Relaxed crystal structures

MnAuS2 (R-3m), relaxed in r2SCAN:
{"group": "R-3m", "cell": {"a": 3.598, "c": 21.499}, "sites": [["Au", "3a", 0, 0, 0], ["Mn", "3b", 0, 0, 0.5], ["S", "6c", 0, 0, 0.1063]]}

MnAuS2 (P63/mmc), relaxed in r2SCAN:
{"group": "P6_3/mmc", "cell": {"a": 3.599, "c": 14.323}, "sites": [["Mn", "2a", 0, 0, 0], ["Au", "2c", "1/3", "2/3", 0.25], ["S", "4f", "1/3", "2/3", 0.0906]]}

MnAuSe2 (P63/mmc), relaxed in r2SCAN:
{"group": "P6_3/mmc", "cell": {"a": 3.782, "c": 15.098}, "sites": [["Mn", "2a", 0, 0, 0], ["Au", "2c", "1/3", "2/3", 0.25], ["Se", "4f", "1/3", "2/3", 0.0908]]}

Mn2Au2OS3 (P3m1), relaxed in r2SCAN:
{"group": "P3m1", "cell": {"a": 3.437, "c": 13.821}, "sites": [["Mn", "1a", 0, 0, 0], ["O", "1b", "1/3", "2/3", 0.059], ["Au", "1b", "1/3", "2/3", 0.2066], ["S", "1b", "1/3", "2/3", 0.3696], ["Mn", "1a", 0, 0, 0.4672], ["S", "1c", "2/3", "1/3", 0.565], ["Au", "1c", "2/3", "1/3", 0.7315], ["S", "1c", "2/3", "1/3", 0.8973]]}

Mn2Au2OS3 (P-6m2), relaxed in r2SCAN:
{"group": "P-6m2", "cell": {"a": 3.436, "c": 27.647}, "sites": [["Mn", "2g", 0, 0, 0.1342], ["Mn", "2g", 0, 0, 0.3678], ["Au", "2h", "1/3", "2/3", 0.2375], ["Au", "1e", "2/3", "1/3", 0], ["Au", "1f", "2/3", "1/3", 0.5], ["O", "2h", "1/3", "2/3", 0.1637], ["S", "2h", "1/3", "2/3", 0.3191], ["S", "2i", "2/3", "1/3", 0.4168], ["S", "2i", "2/3", "1/3", 0.0829]]}

Mn2Pt2SbSe (P-4m2), relaxed in r2SCAN:
{"group": "P-4m2", "cell": {"a": 4.361, "c": 6.176}, "sites": [["Sb", "1a", 0, 0, 0], ["Se", "1c", 0.5, 0.5, 0.5], ["Mn", "1b", 0.5, 0.5, 0], ["Mn", "1d", 0, 0, 0.5], ["Pt", "2g", 0, 0.5, 0.2497]]}

Mn5Pt5Sb4 (I-4), relaxed in r2SCAN:
{"group": "I-4", "cell": {"a": 9.75, "c": 6.261}, "sites": [["Mn", "2b", 0, 0, 0.5], ["Mn", "8g", 0.2213, 0.4115, 0.4917], ["Pt", "2c", 0, 0.5, 0.25], ["Pt", "8g", 0.2145, 0.8938, 0.2667], ["Sb", "8g", 0.2, 0.4013, 0.0032]]}

Mn5Pt6Sb5 (I-4), relaxed in r2SCAN:
{"group": "I-4", "cell": {"a": 9.752, "c": 6.487}, "sites": [["Mn", "2b", 0, 0, 0.5], ["Mn", "8g", 0.2011, 0.3945, 0.4877], ["Pt", "2c", 0, 0.5, 0.25], ["Pt", "8g", 0.2079, 0.9111, 0.2435], ["Pt", "2d", 0, 0.5, 0.75], ["Sb", "2a", 0, 0, 0], ["Sb", "8g", 0.2075, 0.395, 0.0157]]}

MnAuS2 (P-6m2), relaxed in r2SCAN:
{"group": "P-6m2", "cell": {"a": 3.458, "c": 7.431}, "sites": [["Au", "1a", 0, 0, 0], ["Mn", "1d", "1/3", "2/3", 0.5], ["S", "2g", 0, 0, 0.309]]}
